Relaxed structures from a DFT study of these cases:
- p-toluidine adsorbed on methylated amorphous SiO2 (a model of SiOCH), with 2.8 Si-CH3 and 1.4 OH per nm²
- the reaction toluidine → C7H8N* + H* (by N-H scission, opening one of the surface's Si-O bonds; toluidine = p-toluidine) on methylated amorphous SiO2 (a model of SiOCH), with 2.8 Si-CH3 and 1.4 OH per nm²
- the reaction OH* + toluidine → C7H8N* + H2O (toluidine = p-toluidine) on methylated amorphous SiO2 (a model of SiOCH), with 2.8 Si-CH3 and 1.4 OH per nm²

They can include metastable forms and reference structures, such as a clean host or a free molecule. Learned potentials proposed many of the starting structures, and made any amorphous part.

A slab (C11H29NO56Si29), relaxed in r2SCAN+rVV10 with the first 34 atoms held:
126
Lattice="12.0481 0 0 -0.1842 12.0409 0 0 0 32.5" pbc="T T F"
H 6.495 8.504 6
H 1.397 2.37 6.221
H 5.891 4.253 6.189
H 11.44 11.547 6.236
O 0.269 11.59 6.618
O 0.771 2.226 6.933
O 8.161 3.645 7.092
H 10.634 4.226 7.212
Si 6.606 3.958 7.436
Si 6.571 8.685 7.449
Si 0.771 0.764 7.654
O 7.192 10.182 7.744
H 2.94 4.14 7.884
Si 9.444 3.98 8.027
O 5.941 2.668 8.148
O 7.549 7.546 8.092
O 5.076 8.57 8.086
O 2.237 0.405 8.21
O 6.488 5.182 8.481
O 9.145 0.083 8.704
O 11.695 0.874 8.784
O 9.067 5.368 8.81
O 3.884 10.753 8.875
O 9.703 2.679 8.951
Si 7.654 6.183 8.968
Si 7.948 10.878 9
Si 3.326 0.06 9.346
Si 10.2 1.178 9.301
Si 4.285 9.267 9.312
O 8.806 9.659 9.647
O 2.968 8.441 9.835
O 6.863 11.426 10.101
O 5.329 9.28 10.562
O 2.308 11.819 10.685
Si 3.015 4.295 9.329
O 3.003 5.889 9.477
O 4.471 1.164 9.663
Si 5.367 2.514 9.671
O 4.383 3.745 9.991
O 1.799 3.581 10.131
O 7.301 6.463 10.516
Si 2.84 7.026 10.582
O 6.531 2.621 10.815
O 10.323 1.088 10.903
Si 9.192 9.48 11.218
O 1.395 6.807 11.287
O 11.717 3.268 11.519
O 10.662 10.036 11.504
Si 1.285 3.32 11.647
O 4.125 7.034 11.589
O 9.012 7.965 11.719
Si 7.087 11.47 11.716
Si 10.461 2.338 11.922
O 9.033 3.158 11.863
Si 4.966 8.4 11.915
Si 7.576 2.41 12.043
Si 7.668 7.087 11.954
Si 1.989 0.295 12.122
O 7.936 0.845 12.067
O 8.156 10.341 12.099
O 1.952 1.931 12.205
O 0.306 11.831 12.331
O 6.4 7.961 12.519
O 1.688 4.583 12.609
Si 1.153 6.127 12.75
O 5.851 11.28 12.742
Si 11.411 10.62 12.81
O 3.973 9.257 12.862
O 7.986 5.961 13.039
O 0.253 9.369 13.315
O 2.721 11.634 13.272
O 10.768 1.838 13.409
O 11.701 6.119 13.364
O 7.071 2.757 13.543
H 9.219 3.895 13.746
O 1.93 7.186 13.729
Si 3.35 10.281 13.95
O 10.403 11.279 13.907
H 3.22 2.698 14.214
Si 1.125 8.479 14.354
Si 5.962 11.258 14.409
Si 10.347 0.748 14.537
H 3.917 5.032 14.522
O 9.151 4.278 14.63
Si 8.498 5.776 14.579
H 7.059 9.118 14.681
H 8.265 10.397 14.735
O 6.237 0.733 14.936
O 8.795 1.044 14.87
Si 7.385 1.88 14.927
Si 11.297 6.468 14.946
O 9.71 6.817 14.937
O 2.26 9.507 14.88
O 4.514 10.74 14.945
C 7.259 10.127 15.044
H 2.49 0.69 15.239
C 3.123 3.162 15.188
C 3.524 4.48 15.371
O 0.071 7.835 15.396
H 6.25 5.455 15.504
H 6.823 7.115 15.709
H 0.146 1.038 15.839
H 11.329 4.165 15.806
C 7.12 6.065 15.753
H 4.091 7.004 15.844
O 11.214 0.954 15.87
N 2.048 1.143 16.031
H 0.834 4.988 16.039
C 11.797 5.112 16.072
H 7.216 10.117 16.136
C 2.57 2.442 16.244
C 7.187 2.793 16.502
H 6.245 3.346 16.519
C 3.408 5.113 16.607
H 8.012 3.465 16.717
H 2.152 0.548 16.843
H 7.408 5.847 16.782
C 3.765 6.56 16.785
H 11.531 5.353 17.104
H 2.905 7.134 17.142
H 7.137 2.04 17.293
C 2.479 3.051 17.497
H 4.567 6.693 17.516
C 2.9 4.361 17.669
H 2.055 2.502 18.331
H 2.802 4.82 18.647

A slab (C11H29NO56Si29), relaxed in r2SCAN+rVV10 with the first 34 atoms held:
126
Lattice="12.0481 0 0 -0.1842 12.0409 0 0 0 32.5" pbc="T T F"
H 6.495 8.504 6
H 1.397 2.37 6.221
H 5.891 4.253 6.189
H 11.44 11.547 6.236
O 0.269 11.59 6.618
O 0.771 2.226 6.933
O 8.161 3.645 7.092
H 10.634 4.226 7.212
Si 6.606 3.958 7.436
Si 6.571 8.685 7.449
Si 0.771 0.764 7.654
O 7.192 10.182 7.744
H 2.94 4.14 7.884
Si 9.444 3.98 8.027
O 5.941 2.668 8.148
O 7.549 7.546 8.092
O 5.076 8.57 8.086
O 2.237 0.405 8.21
O 6.488 5.182 8.481
O 9.145 0.083 8.704
O 11.695 0.874 8.784
O 9.067 5.368 8.81
O 3.884 10.753 8.875
O 9.703 2.679 8.951
Si 7.654 6.183 8.968
Si 7.948 10.878 9
Si 3.326 0.06 9.346
Si 10.2 1.178 9.301
Si 4.285 9.267 9.312
O 8.806 9.659 9.647
O 2.968 8.441 9.835
O 6.863 11.426 10.101
O 5.329 9.28 10.562
O 2.308 11.819 10.685
Si 3.015 4.295 9.329
O 3.005 5.889 9.475
O 4.471 1.164 9.663
Si 5.367 2.514 9.671
O 4.383 3.744 9.993
O 1.799 3.582 10.131
O 7.302 6.462 10.516
Si 2.841 7.025 10.581
O 6.531 2.62 10.815
O 10.324 1.088 10.903
Si 9.192 9.48 11.217
O 1.395 6.806 11.284
O 11.716 3.27 11.518
O 10.662 10.035 11.504
Si 1.284 3.32 11.646
O 4.125 7.033 11.588
O 9.012 7.964 11.719
Si 7.087 11.47 11.716
Si 10.461 2.339 11.923
O 9.033 3.157 11.866
Si 4.966 8.399 11.915
Si 7.575 2.409 12.044
Si 7.669 7.087 11.954
Si 1.988 0.294 12.122
O 7.937 0.844 12.067
O 8.155 10.341 12.099
O 1.949 1.929 12.204
O 0.307 11.827 12.333
O 6.401 7.96 12.519
O 1.687 4.583 12.609
Si 1.153 6.127 12.747
O 5.851 11.281 12.742
Si 11.41 10.619 12.811
O 3.974 9.255 12.861
O 7.989 5.962 13.041
O 0.248 9.367 13.32
O 2.722 11.633 13.271
O 10.772 1.838 13.409
O 11.7 6.121 13.36
O 7.067 2.756 13.543
H 9.215 3.893 13.746
O 1.93 7.185 13.726
Si 3.351 10.279 13.948
O 10.4 11.28 13.905
H 3.23 2.632 14.212
Si 1.125 8.477 14.354
Si 5.963 11.258 14.409
Si 10.348 0.749 14.537
H 3.929 4.967 14.496
O 9.146 4.274 14.631
Si 8.499 5.775 14.58
H 7.067 9.119 14.68
H 8.267 10.404 14.736
O 6.239 0.731 14.938
O 8.795 1.049 14.869
Si 7.384 1.882 14.928
Si 11.3 6.464 14.944
O 9.713 6.812 14.942
O 2.26 9.506 14.878
O 4.515 10.74 14.944
C 7.261 10.129 15.043
C 3.128 3.107 15.18
H 2.481 0.641 15.251
C 3.53 4.426 15.349
O 0.075 7.829 15.398
H 6.258 5.439 15.517
H 6.806 7.109 15.69
H 0.147 1.017 15.842
H 11.306 4.164 15.811
C 7.119 6.065 15.753
H 4.102 6.953 15.797
O 11.214 0.949 15.87
N 2.039 1.102 16.038
H 0.836 4.949 15.988
C 11.805 5.1 16.059
H 7.218 10.119 16.135
C 2.566 2.401 16.24
C 7.181 2.792 16.505
H 6.237 3.34 16.522
C 3.406 5.074 16.577
H 8.003 3.467 16.723
C 3.754 6.525 16.737
H 7.413 5.871 16.785
H 2.138 0.513 16.856
H 11.581 5.35 17.099
H 2.882 7.101 17.059
H 7.133 2.036 17.293
C 2.47 3.023 17.485
H 4.534 6.675 17.488
C 2.892 4.334 17.645
H 2.04 2.485 18.323
H 2.788 4.806 18.617

A slab (C11H29NO56Si29), relaxed in r2SCAN+rVV10 with the first 34 atoms held:
126
Lattice="12.0481 0 0 -0.1842 12.0409 0 0 0 32.5" pbc="T T F"
H 6.495 8.504 6
H 1.397 2.37 6.221
H 5.891 4.253 6.189
H 11.44 11.547 6.236
O 0.269 11.59 6.618
O 0.771 2.226 6.933
O 8.161 3.645 7.092
H 10.634 4.226 7.212
Si 6.606 3.958 7.436
Si 6.571 8.685 7.449
Si 0.771 0.764 7.654
O 7.192 10.182 7.744
H 2.94 4.14 7.884
Si 9.444 3.98 8.027
O 5.941 2.668 8.148
O 7.549 7.546 8.092
O 5.076 8.57 8.086
O 2.237 0.405 8.21
O 6.488 5.182 8.481
O 9.145 0.083 8.704
O 11.695 0.874 8.784
O 9.067 5.368 8.81
O 3.884 10.753 8.875
O 9.703 2.679 8.951
Si 7.654 6.183 8.968
Si 7.948 10.878 9
Si 3.326 0.06 9.346
Si 10.2 1.178 9.301
Si 4.285 9.267 9.312
O 8.806 9.659 9.647
O 2.968 8.441 9.835
O 6.863 11.426 10.101
O 5.329 9.28 10.562
O 2.308 11.819 10.685
Si 3.016 4.296 9.329
O 3.004 5.889 9.476
O 4.471 1.164 9.663
Si 5.368 2.514 9.671
O 4.384 3.746 9.991
O 1.8 3.582 10.132
O 7.301 6.463 10.516
Si 2.84 7.025 10.582
O 6.531 2.62 10.816
O 10.323 1.088 10.903
Si 9.191 9.48 11.218
O 1.395 6.806 11.285
O 11.717 3.269 11.517
O 10.661 10.037 11.504
Si 1.285 3.321 11.647
O 4.125 7.034 11.588
O 9.012 7.964 11.719
Si 7.087 11.47 11.716
Si 10.461 2.339 11.921
O 9.033 3.158 11.862
Si 4.966 8.4 11.915
Si 7.576 2.41 12.044
Si 7.668 7.087 11.954
Si 1.989 0.296 12.122
O 7.936 0.844 12.067
O 8.155 10.34 12.099
O 1.952 1.931 12.205
O 0.306 11.831 12.331
O 6.4 7.96 12.519
O 1.686 4.583 12.61
Si 1.152 6.128 12.749
O 5.851 11.279 12.742
Si 11.411 10.621 12.809
O 3.973 9.257 12.862
O 7.985 5.96 13.039
O 0.252 9.37 13.315
O 2.722 11.634 13.271
O 10.77 1.84 13.408
O 11.7 6.121 13.361
O 7.071 2.756 13.544
H 9.22 3.894 13.747
O 1.929 7.186 13.728
Si 3.35 10.281 13.949
O 10.403 11.281 13.906
H 3.246 2.684 14.215
Si 1.124 8.48 14.353
Si 5.962 11.257 14.408
Si 10.35 0.75 14.537
H 3.94 5.021 14.508
O 9.151 4.278 14.631
Si 8.497 5.775 14.579
H 7.07 9.118 14.673
H 8.267 10.405 14.743
O 6.24 0.731 14.936
O 8.797 1.047 14.871
Si 7.386 1.88 14.928
Si 11.295 6.469 14.944
O 9.708 6.818 14.935
O 2.259 9.508 14.879
O 4.515 10.74 14.944
C 7.26 10.126 15.043
H 2.497 0.688 15.246
C 3.139 3.157 15.184
C 3.539 4.477 15.358
O 0.07 7.836 15.395
H 6.256 5.437 15.515
H 6.807 7.107 15.696
H 0.15 1.041 15.836
H 11.331 4.165 15.801
C 7.118 6.062 15.753
H 4.081 7.01 15.81
O 11.219 0.955 15.868
N 2.051 1.148 16.031
H 0.835 4.99 16.028
C 11.799 5.112 16.067
H 7.21 10.109 16.135
C 2.575 2.447 16.24
C 7.185 2.789 16.505
H 6.232 3.321 16.531
C 3.409 5.121 16.587
H 7.997 3.478 16.715
H 2.146 0.558 16.849
H 7.413 5.862 16.784
C 3.759 6.572 16.755
H 11.538 5.351 17.1
H 2.895 7.143 17.108
H 7.158 2.033 17.294
C 2.472 3.066 17.486
H 4.559 6.715 17.485
C 2.892 4.377 17.651
H 2.04 2.525 18.321
H 2.782 4.847 18.624

A slab (C11H29NO56Si29), relaxed in r2SCAN+rVV10 with the first 34 atoms held:
126
Lattice="12.0481 0 0 -0.1842 12.0409 0 0 0 32.5" pbc="T T F"
H 6.495 8.504 6
H 1.397 2.37 6.221
H 5.891 4.253 6.189
H 11.44 11.547 6.236
O 0.269 11.59 6.618
O 0.771 2.226 6.933
O 8.161 3.645 7.092
H 10.634 4.226 7.212
Si 6.606 3.958 7.436
Si 6.571 8.685 7.449
Si 0.771 0.764 7.654
O 7.192 10.182 7.744
H 2.94 4.14 7.884
Si 9.444 3.98 8.027
O 5.941 2.668 8.148
O 7.549 7.546 8.092
O 5.076 8.57 8.086
O 2.237 0.405 8.21
O 6.488 5.182 8.481
O 9.145 0.083 8.704
O 11.695 0.874 8.784
O 9.067 5.368 8.81
O 3.884 10.753 8.875
O 9.703 2.679 8.951
Si 7.654 6.183 8.968
Si 7.948 10.878 9
Si 3.326 0.06 9.346
Si 10.2 1.178 9.301
Si 4.285 9.267 9.312
O 8.806 9.659 9.647
O 2.968 8.441 9.835
O 6.863 11.426 10.101
O 5.329 9.28 10.562
O 2.308 11.819 10.685
Si 3.015 4.296 9.329
O 3.003 5.89 9.477
O 4.471 1.165 9.663
Si 5.367 2.515 9.671
O 4.383 3.746 9.99
O 1.799 3.582 10.131
O 7.301 6.463 10.516
Si 2.84 7.026 10.583
O 6.531 2.622 10.816
O 10.323 1.088 10.903
Si 9.192 9.481 11.217
O 1.396 6.808 11.289
O 11.717 3.27 11.517
O 10.663 10.036 11.503
Si 1.285 3.321 11.646
O 4.125 7.034 11.589
O 9.012 7.965 11.719
Si 7.087 11.47 11.716
Si 10.461 2.34 11.921
O 9.033 3.158 11.863
Si 4.966 8.4 11.915
Si 7.576 2.411 12.044
Si 7.669 7.088 11.954
Si 1.989 0.296 12.122
O 7.935 0.845 12.067
O 8.157 10.342 12.099
O 1.951 1.931 12.204
O 0.307 11.83 12.332
O 6.401 7.961 12.519
O 1.688 4.582 12.611
O 5.852 11.277 12.742
Si 1.155 6.127 12.752
Si 11.412 10.62 12.809
O 3.973 9.257 12.861
O 7.987 5.961 13.039
O 0.254 9.369 13.315
O 2.723 11.635 13.272
O 10.77 1.839 13.408
O 11.703 6.117 13.367
O 7.07 2.758 13.544
H 9.22 3.896 13.746
O 1.931 7.186 13.73
Si 3.351 10.281 13.949
O 10.402 11.28 13.905
H 3.246 2.709 14.219
Si 1.125 8.48 14.355
Si 5.963 11.258 14.408
Si 10.348 0.749 14.535
H 3.937 5.044 14.539
O 9.153 4.279 14.63
Si 8.5 5.777 14.578
H 7.076 9.121 14.675
H 8.269 10.412 14.747
O 6.238 0.732 14.935
O 8.796 1.047 14.868
Si 7.386 1.881 14.927
Si 11.297 6.47 14.948
O 9.71 6.819 14.936
O 2.261 9.508 14.879
O 4.516 10.739 14.944
C 7.262 10.13 15.045
H 2.494 0.7 15.228
C 3.139 3.171 15.193
C 3.54 4.489 15.383
O 0.073 7.836 15.397
H 6.257 5.443 15.518
H 6.811 7.111 15.692
H 0.148 1.045 15.831
H 11.318 4.171 15.823
C 7.121 6.066 15.753
O 11.217 0.954 15.867
H 4.046 7.027 15.861
N 2.051 1.153 16.019
H 0.831 4.983 16.035
C 11.796 5.116 16.078
H 7.21 10.114 16.137
C 2.575 2.448 16.241
C 7.188 2.791 16.505
H 6.24 3.332 16.528
C 3.412 5.117 16.621
H 8.005 3.474 16.715
H 2.145 0.555 16.831
H 7.416 5.87 16.785
C 3.776 6.562 16.81
H 11.542 5.367 17.111
H 2.938 7.126 17.228
H 7.153 2.037 17.294
C 2.471 3.054 17.494
H 4.62 6.679 17.496
C 2.891 4.363 17.675
H 2.037 2.504 18.322
H 2.783 4.821 18.654

A slab (C11H29NO56Si29), relaxed in r2SCAN+rVV10 with the first 34 atoms held:
126
Lattice="12.0481 0 0 -0.1842 12.0409 0 0 0 32.5" pbc="T T F"
H 6.495 8.504 6
H 1.397 2.37 6.221
H 5.891 4.253 6.189
H 11.44 11.547 6.236
O 0.269 11.59 6.618
O 0.771 2.226 6.933
O 8.161 3.645 7.092
H 10.634 4.226 7.212
Si 6.606 3.958 7.436
Si 6.571 8.685 7.449
Si 0.771 0.764 7.654
O 7.192 10.182 7.744
H 2.94 4.14 7.884
Si 9.444 3.98 8.027
O 5.941 2.668 8.148
O 7.549 7.546 8.092
O 5.076 8.57 8.086
O 2.237 0.405 8.21
O 6.488 5.182 8.481
O 9.145 0.083 8.704
O 11.695 0.874 8.784
O 9.067 5.368 8.81
O 3.884 10.753 8.875
O 9.703 2.679 8.951
Si 7.654 6.183 8.968
Si 7.948 10.878 9
Si 3.326 0.06 9.346
Si 10.2 1.178 9.301
Si 4.285 9.267 9.312
O 8.806 9.659 9.647
O 2.968 8.441 9.835
O 6.863 11.426 10.101
O 5.329 9.28 10.562
O 2.308 11.819 10.685
Si 3.014 4.294 9.328
O 3.017 5.888 9.468
O 4.473 1.162 9.661
Si 5.366 2.513 9.669
O 4.38 3.741 9.993
O 1.796 3.586 10.133
O 7.314 6.457 10.521
Si 2.848 7.022 10.574
O 6.534 2.622 10.807
O 10.322 1.088 10.904
Si 9.201 9.48 11.213
O 1.398 6.797 11.267
O 11.723 3.261 11.535
O 10.677 10.033 11.485
O 4.13 7.031 11.585
Si 1.294 3.315 11.651
O 9.02 7.967 11.721
Si 7.091 11.467 11.715
Si 10.459 2.339 11.923
O 9.032 3.158 11.861
Si 4.971 8.399 11.916
Si 7.572 2.414 12.038
Si 7.68 7.084 11.961
Si 2.001 0.296 12.13
O 7.928 0.847 12.073
O 8.173 10.35 12.095
O 1.964 1.931 12.207
O 0.313 11.834 12.342
O 6.408 7.957 12.516
O 1.694 4.583 12.607
Si 1.16 6.126 12.732
O 5.86 11.258 12.74
Si 11.417 10.618 12.795
O 3.98 9.241 12.875
O 8.008 5.969 13.056
O 11.711 6.121 13.35
O 0.243 9.368 13.32
O 2.742 11.622 13.255
O 10.746 1.832 13.416
O 7.058 2.771 13.532
H 9.217 3.886 13.74
O 1.934 7.198 13.7
O 10.374 11.259 13.876
Si 3.357 10.287 13.952
H 4.045 5.241 14.116
H 3.62 2.829 14.31
Si 1.127 8.483 14.347
Si 5.969 11.244 14.406
Si 10.301 0.711 14.498
O 9.175 4.264 14.628
Si 8.522 5.768 14.595
H 7.053 9.112 14.733
H 8.279 10.374 14.716
O 6.218 0.729 14.913
O 8.768 1.059 14.863
Si 7.35 1.89 14.913
Si 11.331 6.453 14.939
O 2.27 9.497 14.874
O 4.534 10.71 14.948
O 9.747 6.792 14.958
C 3.791 4.814 15.081
C 7.275 10.131 15.053
C 3.552 3.453 15.196
H 3.779 7.385 15.164
O 0.097 7.819 15.398
H 6.306 5.42 15.577
H 11.443 4.132 15.681
H 6.835 7.085 15.745
O 11.254 0.773 15.806
C 7.17 6.048 15.79
H 2.098 1.101 15.901
H 0.915 4.988 16.014
C 11.873 5.072 16.024
N 3.967 7.011 16.082
H 7.251 10.156 16.145
H 3.808 0.81 16.186
C 3.698 5.653 16.2
H 11.231 1.566 16.345
C 3.221 2.867 16.421
C 2.949 1.394 16.522
C 7.152 2.79 16.495
H 6.203 3.329 16.52
H 7.965 3.476 16.71
H 7.489 5.854 16.815
H 3.574 7.595 16.804
H 11.566 5.243 17.059
H 7.113 2.031 17.281
C 3.391 5.073 17.434
H 2.724 1.104 17.549
C 3.157 3.707 17.532
H 3.325 5.7 18.317
H 2.91 3.285 18.502

A slab (C11H29NO56Si29), relaxed in r2SCAN+rVV10 with the first 34 atoms held:
126
Lattice="12.0481 0 0 -0.1842 12.0409 0 0 0 32.5" pbc="T T F"
H 6.495 8.504 6
H 1.397 2.37 6.221
H 5.891 4.253 6.189
H 11.44 11.547 6.236
O 0.269 11.59 6.618
O 0.771 2.226 6.933
O 8.161 3.645 7.092
H 10.634 4.226 7.212
Si 6.606 3.958 7.436
Si 6.571 8.685 7.449
Si 0.771 0.764 7.654
O 7.192 10.182 7.744
H 2.94 4.14 7.884
Si 9.444 3.98 8.027
O 5.941 2.668 8.148
O 7.549 7.546 8.092
O 5.076 8.57 8.086
O 2.237 0.405 8.21
O 6.488 5.182 8.481
O 9.145 0.083 8.704
O 11.695 0.874 8.784
O 9.067 5.368 8.81
O 3.884 10.753 8.875
O 9.703 2.679 8.951
Si 7.654 6.183 8.968
Si 7.948 10.878 9
Si 3.326 0.06 9.346
Si 10.2 1.178 9.301
Si 4.285 9.267 9.312
O 8.806 9.659 9.647
O 2.968 8.441 9.835
O 6.863 11.426 10.101
O 5.329 9.28 10.562
O 2.308 11.819 10.685
Si 3.016 4.295 9.329
O 3.005 5.889 9.476
O 4.471 1.164 9.663
Si 5.367 2.514 9.671
O 4.383 3.745 9.992
O 1.8 3.581 10.131
O 7.301 6.462 10.516
Si 2.84 7.025 10.581
O 6.531 2.619 10.816
O 10.323 1.087 10.903
Si 9.191 9.48 11.218
O 1.394 6.807 11.284
O 11.716 3.269 11.516
O 10.661 10.037 11.504
Si 1.285 3.32 11.646
O 4.125 7.033 11.588
O 9.012 7.964 11.718
Si 7.087 11.47 11.716
Si 10.461 2.339 11.921
O 9.033 3.158 11.863
Si 4.966 8.399 11.915
Si 7.576 2.409 12.044
Si 7.669 7.087 11.953
Si 1.989 0.295 12.122
O 7.936 0.844 12.068
O 8.154 10.34 12.099
O 1.951 1.93 12.204
O 0.306 11.83 12.331
O 6.401 7.96 12.519
O 1.686 4.584 12.608
Si 1.152 6.128 12.747
O 5.851 11.28 12.742
Si 11.41 10.621 12.81
O 3.975 9.256 12.862
O 7.989 5.96 13.038
O 0.251 9.37 13.318
O 2.721 11.632 13.271
O 10.77 1.84 13.408
O 11.699 6.123 13.359
O 7.071 2.757 13.544
H 9.218 3.893 13.746
O 1.929 7.186 13.726
Si 3.35 10.28 13.949
O 10.402 11.282 13.907
H 3.252 2.658 14.208
Si 1.124 8.479 14.353
Si 5.962 11.258 14.408
Si 10.35 0.751 14.537
H 3.942 4.997 14.489
O 9.15 4.276 14.63
Si 8.498 5.775 14.579
H 7.068 9.12 14.671
H 8.267 10.405 14.742
O 6.24 0.732 14.936
O 8.798 1.049 14.873
Si 7.386 1.882 14.929
Si 11.297 6.467 14.942
O 9.71 6.815 14.938
O 2.26 9.506 14.879
O 4.515 10.741 14.944
C 7.26 10.127 15.042
C 3.144 3.136 15.175
H 2.503 0.667 15.253
C 3.541 4.457 15.342
O 0.072 7.833 15.395
H 6.254 5.443 15.506
C 7.117 6.064 15.749
H 6.809 7.11 15.689
H 0.152 1.034 15.836
H 11.332 4.16 15.793
H 4.098 6.989 15.783
O 11.22 0.955 15.869
N 2.055 1.133 16.034
H 0.839 4.98 16.014
C 11.803 5.105 16.059
H 7.211 10.11 16.133
C 2.58 2.431 16.235
C 7.183 2.795 16.504
H 6.238 3.341 16.52
C 3.411 5.108 16.567
H 8.003 3.472 16.72
C 3.757 6.561 16.726
H 7.406 5.864 16.781
H 2.149 0.548 16.856
H 11.549 5.341 17.096
H 2.886 7.135 17.053
H 7.138 2.041 17.294
C 2.477 3.058 17.478
H 4.542 6.712 17.472
C 2.895 4.371 17.636
H 2.043 2.521 18.315
H 2.786 4.846 18.605

A slab (C4H20O56Si29), relaxed in r2SCAN+rVV10 with the first 34 atoms held:
109
Lattice="12.0481 0 0 -0.1842 12.0409 0 0 0 32.5" pbc="T T F"
H 6.495 8.504 6
H 1.397 2.37 6.221
H 5.891 4.253 6.189
H 11.44 11.547 6.236
O 0.269 11.59 6.618
O 0.771 2.226 6.933
O 8.161 3.645 7.092
H 10.634 4.226 7.212
Si 6.606 3.958 7.436
Si 6.571 8.685 7.449
Si 0.771 0.764 7.654
O 7.192 10.182 7.744
H 2.94 4.14 7.884
Si 9.444 3.98 8.027
O 5.941 2.668 8.148
O 7.549 7.546 8.092
O 5.076 8.57 8.086
O 2.237 0.405 8.21
O 6.488 5.182 8.481
O 9.145 0.083 8.704
O 11.695 0.874 8.784
O 9.067 5.368 8.81
O 3.884 10.753 8.875
O 9.703 2.679 8.951
Si 7.654 6.183 8.968
Si 7.948 10.878 9
Si 3.326 0.06 9.346
Si 10.2 1.178 9.301
Si 4.285 9.267 9.312
O 8.806 9.659 9.647
O 2.968 8.441 9.835
O 6.863 11.426 10.101
O 5.329 9.28 10.562
O 2.308 11.819 10.685
Si 3.015 4.297 9.332
O 3.009 5.892 9.472
O 4.473 1.164 9.663
Si 5.368 2.514 9.671
O 4.384 3.745 9.99
O 1.802 3.595 10.152
O 7.305 6.465 10.516
Si 2.849 7.024 10.582
O 6.538 2.626 10.811
O 10.325 1.084 10.903
Si 9.202 9.479 11.211
O 1.409 6.796 11.296
O 11.728 3.257 11.547
O 10.683 10.024 11.468
O 4.135 7.034 11.583
Si 1.299 3.316 11.669
O 9.018 7.968 11.72
Si 7.093 11.465 11.715
Si 10.47 2.325 11.933
O 9.044 3.15 11.877
Si 4.967 8.403 11.919
Si 7.579 2.41 12.04
Si 7.672 7.092 11.953
Si 2.007 0.296 12.131
O 7.933 0.845 12.064
O 8.181 10.354 12.096
O 1.965 1.929 12.219
O 0.318 11.83 12.33
O 6.408 7.968 12.517
O 1.688 4.575 12.645
O 5.864 11.262 12.744
Si 1.16 6.122 12.758
Si 11.44 10.596 12.771
O 3.97 9.251 12.866
O 7.996 5.963 13.035
O 0.284 9.347 13.268
O 2.736 11.623 13.264
O 10.769 1.798 13.417
O 11.701 6.127 13.362
O 7.073 2.757 13.542
H 9.212 3.893 13.735
O 1.936 7.17 13.747
O 10.417 11.224 13.882
Si 3.353 10.283 13.957
Si 1.135 8.478 14.343
Si 5.966 11.243 14.411
Si 10.319 0.681 14.5
O 9.172 4.28 14.62
Si 8.501 5.772 14.575
H 7.051 9.107 14.708
H 8.274 10.368 14.72
O 8.782 1.012 14.837
O 6.231 0.724 14.929
Si 7.382 1.863 14.912
Si 11.299 6.486 14.94
O 2.254 9.512 14.88
O 4.529 10.716 14.949
O 9.707 6.812 14.953
C 7.269 10.12 15.049
H 6.234 5.453 15.437
O 0.056 7.864 15.378
C 7.101 6.046 15.73
H 6.813 7.099 15.702
H 11.416 4.18 15.795
O 11.156 0.846 15.876
H 11.976 0.361 15.974
H 0.876 5.072 16.071
C 11.834 5.145 16.078
H 7.242 10.128 16.142
C 7.243 2.765 16.501
H 6.325 3.35 16.55
H 8.094 3.41 16.698
H 7.36 5.802 16.761
H 11.529 5.37 17.103
H 7.19 2.006 17.285

A slab (C4H20O56Si29), relaxed in r2SCAN+rVV10 with the first 34 atoms held:
109
Lattice="12.0481 0 0 -0.1842 12.0409 0 0 0 32.5" pbc="T T F"
H 6.495 8.504 6
H 1.397 2.37 6.221
H 5.891 4.253 6.189
H 11.44 11.547 6.236
O 0.269 11.59 6.618
O 0.771 2.226 6.933
O 8.161 3.645 7.092
H 10.634 4.226 7.212
Si 6.606 3.958 7.436
Si 6.571 8.685 7.449
Si 0.771 0.764 7.654
O 7.192 10.182 7.744
H 2.94 4.14 7.884
Si 9.444 3.98 8.027
O 5.941 2.668 8.148
O 7.549 7.546 8.092
O 5.076 8.57 8.086
O 2.237 0.405 8.21
O 6.488 5.182 8.481
O 9.145 0.083 8.704
O 11.695 0.874 8.784
O 9.067 5.368 8.81
O 3.884 10.753 8.875
O 9.703 2.679 8.951
Si 7.654 6.183 8.968
Si 7.948 10.878 9
Si 3.326 0.06 9.346
Si 10.2 1.178 9.301
Si 4.285 9.267 9.312
O 8.806 9.659 9.647
O 2.968 8.441 9.835
O 6.863 11.426 10.101
O 5.329 9.28 10.562
O 2.308 11.819 10.685
Si 3.014 4.298 9.331
O 3.012 5.893 9.468
O 4.473 1.163 9.661
Si 5.366 2.514 9.669
O 4.383 3.744 9.99
O 1.801 3.599 10.151
O 7.307 6.462 10.516
Si 2.851 7.023 10.579
O 6.536 2.624 10.809
O 10.323 1.087 10.904
Si 9.204 9.48 11.212
O 1.408 6.793 11.288
O 11.726 3.26 11.543
O 10.683 10.025 11.477
O 4.136 7.031 11.582
Si 1.298 3.315 11.667
O 9.019 7.967 11.72
Si 7.093 11.465 11.714
Si 10.465 2.333 11.927
O 9.038 3.156 11.87
Si 4.968 8.402 11.919
Si 7.577 2.411 12.036
Si 7.674 7.091 11.952
Si 2.006 0.293 12.134
O 7.931 0.845 12.07
O 8.179 10.352 12.095
O 1.965 1.928 12.214
O 0.315 11.83 12.334
O 6.409 7.964 12.517
O 1.683 4.575 12.644
O 5.862 11.26 12.74
Si 1.156 6.123 12.75
Si 11.435 10.602 12.784
O 3.975 9.247 12.868
O 8.002 5.962 13.035
O 11.693 6.13 13.349
O 0.269 9.351 13.292
O 2.739 11.615 13.259
O 10.754 1.818 13.418
O 7.07 2.763 13.537
H 9.203 3.883 13.75
O 1.928 7.17 13.742
O 10.393 11.237 13.873
Si 3.353 10.278 13.959
Si 1.133 8.478 14.352
Si 5.964 11.241 14.406
Si 10.316 0.687 14.492
O 9.162 4.275 14.633
Si 8.497 5.772 14.577
H 7.063 9.112 14.704
H 8.279 10.38 14.711
O 6.228 0.723 14.921
O 8.782 1.035 14.855
Si 7.37 1.868 14.907
Si 11.3 6.48 14.929
O 2.264 9.496 14.882
O 4.533 10.709 14.948
O 9.709 6.803 14.959
C 7.276 10.127 15.043
H 6.221 5.481 15.428
O 0.061 7.846 15.386
H 11.467 4.153 15.666
C 7.096 6.057 15.729
H 6.826 7.115 15.707
O 11.255 0.752 15.809
C 11.836 5.109 16.036
H 0.879 5.075 16.081
H 7.252 10.136 16.136
H 11.169 1.513 16.385
C 7.203 2.774 16.493
H 6.275 3.346 16.527
H 8.037 3.437 16.701
H 7.347 5.802 16.759
H 11.466 5.261 17.052
H 7.147 2.018 17.28
